Relaxed surfaces of VCr7Ca8O32 (I222)

Miller indices refer to the conventional cell with roughly a = 10.2 Å, b = 20.5 Å, c = 6.3 Å. A slab's termination, or an adsorbate's site, needn't be the most stable one. Unless it was free, the lattice is the bulk crystal's, which may come from another functional.

A (120) slab (16 Ca, 14 Cr, 64 O and 2 V atoms, net moment 2 μB), relaxed in RPBE:
96
Lattice="6.3973 0 0 0 29.944 0 0 0 21.492" pbc="T T F"
O 5.282 14.978 7.507
O 5.849 18.759 7.546
O 5.795 3.741 7.593
O 5.391 7.489 7.58
O 5.847 11.195 7.556
O 5.405 22.474 7.558
O 5.805 26.214 7.571
O 5.388 29.941 7.588
O 3.79 12.556 8.737
O 1.075 16.341 8.75
O 3.791 17.402 8.729
O 3.745 20.047 8.746
O 1.055 1.319 8.8
O 3.705 2.419 8.769
Cr 4.731 3.743 8.825
O 3.706 5.068 8.766
O 1.053 6.163 8.795
Cr 0.033 7.488 8.832
O 1.073 8.801 8.788
O 3.742 9.912 8.758
Cr 4.794 11.216 8.798
O 1.074 13.616 8.753
V 0.01 14.979 8.831
Cr 4.795 18.741 8.788
O 1.079 21.156 8.769
Cr 0.043 22.473 8.812
O 1.071 23.796 8.777
O 3.739 24.887 8.781
Cr 4.769 26.209 8.825
O 3.736 27.528 8.789
O 1.066 28.623 8.796
Cr 0.03 29.941 8.839
Ca 3.25 0.004 9.02
Ca 1.516 3.741 9.036
Ca 3.252 7.48 9.011
Ca 1.563 11.23 8.994
Ca 3.247 14.979 8.969
Ca 1.565 18.727 8.985
Ca 3.259 22.473 8.999
Ca 1.553 26.209 9.013
O 5.429 -0.001 10.199
O 5.692 3.744 10.207
O 5.429 7.491 10.19
O 5.775 11.214 10.166
O 5.353 14.981 10.201
O 5.775 18.745 10.156
O 5.435 22.466 10.167
O 5.772 26.205 10.181
O 2.154 3.743 11.291
O 2.576 7.51 11.326
O 2.23 11.233 11.302
O 2.494 14.981 11.285
O 2.23 18.725 11.293
O 2.573 22.463 11.311
O 2.236 26.203 11.325
O 2.577 29.923 11.336
Ca 4.763 -0.002 12.507
Ca 0.048 3.745 12.523
Ca 4.762 7.494 12.498
Ca 0.053 11.245 12.481
Ca 4.715 14.983 12.456
Ca 0.052 18.72 12.472
Ca 4.751 22.459 12.479
Ca 0.06 26.195 12.492
O 4.274 2.384 12.742
V 3.208 3.745 12.661
O 4.272 5.108 12.739
Cr 1.595 7.508 12.694
O 0.544 8.813 12.734
O 4.272 9.923 12.704
Cr 3.231 11.236 12.66
O 4.252 12.562 12.697
O 0.507 13.657 12.726
Cr 1.532 14.981 12.667
O 0.506 16.305 12.723
O 4.253 17.405 12.692
Cr 3.229 18.727 12.653
O 4.265 20.045 12.696
O 0.537 21.14 12.703
Cr 1.571 22.46 12.667
O 0.54 23.781 12.711
O 4.27 24.872 12.715
Cr 3.241 26.195 12.68
O 4.278 27.512 12.723
O 0.546 28.622 12.746
Cr 1.597 29.927 12.704
O 0.592 1.322 12.763
O 0.592 6.168 12.755
O 2.648 7.529 13.936
O 2.193 11.235 13.912
O 2.596 14.983 13.899
O 2.189 18.728 13.904
O 2.606 22.455 13.921
O 2.206 26.195 13.934
O 2.651 29.909 13.946
O 2.083 3.747 13.985

A (120) slab with H added as an adsorbate (16 Ca, 14 Cr, 1 H, 64 O and 2 V atoms, net moment 1 μB), relaxed in RPBE with the first 48 atoms held:
97
Lattice="6.3973 0 0 0 29.944 0 0 0 21.492" pbc="T T F"
O 5.795 3.741 6.343
O 5.391 7.489 6.33
O 5.847 11.195 6.306
O 5.282 14.978 6.257
O 5.849 18.759 6.296
O 5.405 22.474 6.308
O 5.805 26.214 6.321
O 5.388 29.941 6.338
O 1.055 1.319 7.55
O 3.705 2.419 7.519
O 3.706 5.068 7.516
O 1.053 6.163 7.545
O 1.073 8.801 7.538
O 3.742 9.912 7.508
Cr 4.794 11.216 7.548
O 3.79 12.556 7.487
O 1.074 13.616 7.503
O 1.075 16.341 7.5
O 3.791 17.402 7.479
Cr 4.795 18.741 7.538
O 3.745 20.047 7.496
O 1.079 21.156 7.519
O 1.071 23.796 7.527
O 3.739 24.887 7.531
O 3.736 27.528 7.539
O 1.066 28.623 7.546
Cr 4.731 3.743 7.575
Cr 0.033 7.488 7.582
V 0.01 14.979 7.581
Cr 0.043 22.473 7.562
Cr 4.769 26.209 7.575
Cr 0.03 29.941 7.589
Ca 1.563 11.23 7.744
Ca 3.247 14.979 7.719
Ca 1.565 18.727 7.735
Ca 3.259 22.473 7.749
Ca 3.25 0.004 7.77
Ca 1.516 3.741 7.786
Ca 3.252 7.48 7.761
Ca 1.553 26.209 7.763
O 5.429 -0.001 8.949
O 5.429 7.491 8.94
O 5.775 11.214 8.916
O 5.775 18.745 8.906
O 5.435 22.466 8.917
O 5.772 26.205 8.931
O 5.692 3.744 8.957
O 5.353 14.981 8.951
O 2.494 14.983 10.036
O 2.23 18.731 10.044
O 2.169 3.768 10.094
O 2.572 7.504 10.076
O 2.229 11.237 10.052
O 2.573 22.472 10.062
O 2.235 26.211 10.079
O 2.566 29.933 10.092
Ca 4.75 0.013 11.239
Ca 6.388 3.779 11.244
Ca 4.747 7.472 11.246
Ca 0.051 11.237 11.231
Ca 4.714 14.979 11.205
Ca 0.052 18.721 11.22
Ca 4.751 22.466 11.228
Ca 0.057 26.201 11.242
V 3.225 3.742 11.441
Cr 1.574 7.507 11.436
Cr 3.228 11.237 11.413
O 4.255 12.559 11.449
Cr 1.532 14.986 11.418
O 4.252 17.411 11.444
Cr 3.229 18.734 11.404
O 4.266 20.052 11.446
Cr 1.57 22.468 11.419
Cr 3.237 26.208 11.435
Cr 1.57 -0.001 11.451
O 0.536 1.312 11.481
O 4.27 2.411 11.489
O 4.278 5.078 11.51
O 0.556 6.179 11.482
O 0.534 8.821 11.474
O 4.26 9.919 11.459
O 0.507 13.662 11.477
O 0.506 16.31 11.473
O 0.539 21.148 11.455
O 0.538 23.789 11.462
O 4.271 24.889 11.47
O 4.267 27.531 11.479
O 0.547 28.618 11.508
O 2.596 14.988 12.65
O 2.609 0.037 12.711
O 2.614 7.512 12.689
O 2.188 11.24 12.664
O 2.189 18.736 12.655
O 2.606 22.465 12.672
O 2.202 26.203 12.69
O 1.98 3.692 12.838
H 2.102 2.951 13.455
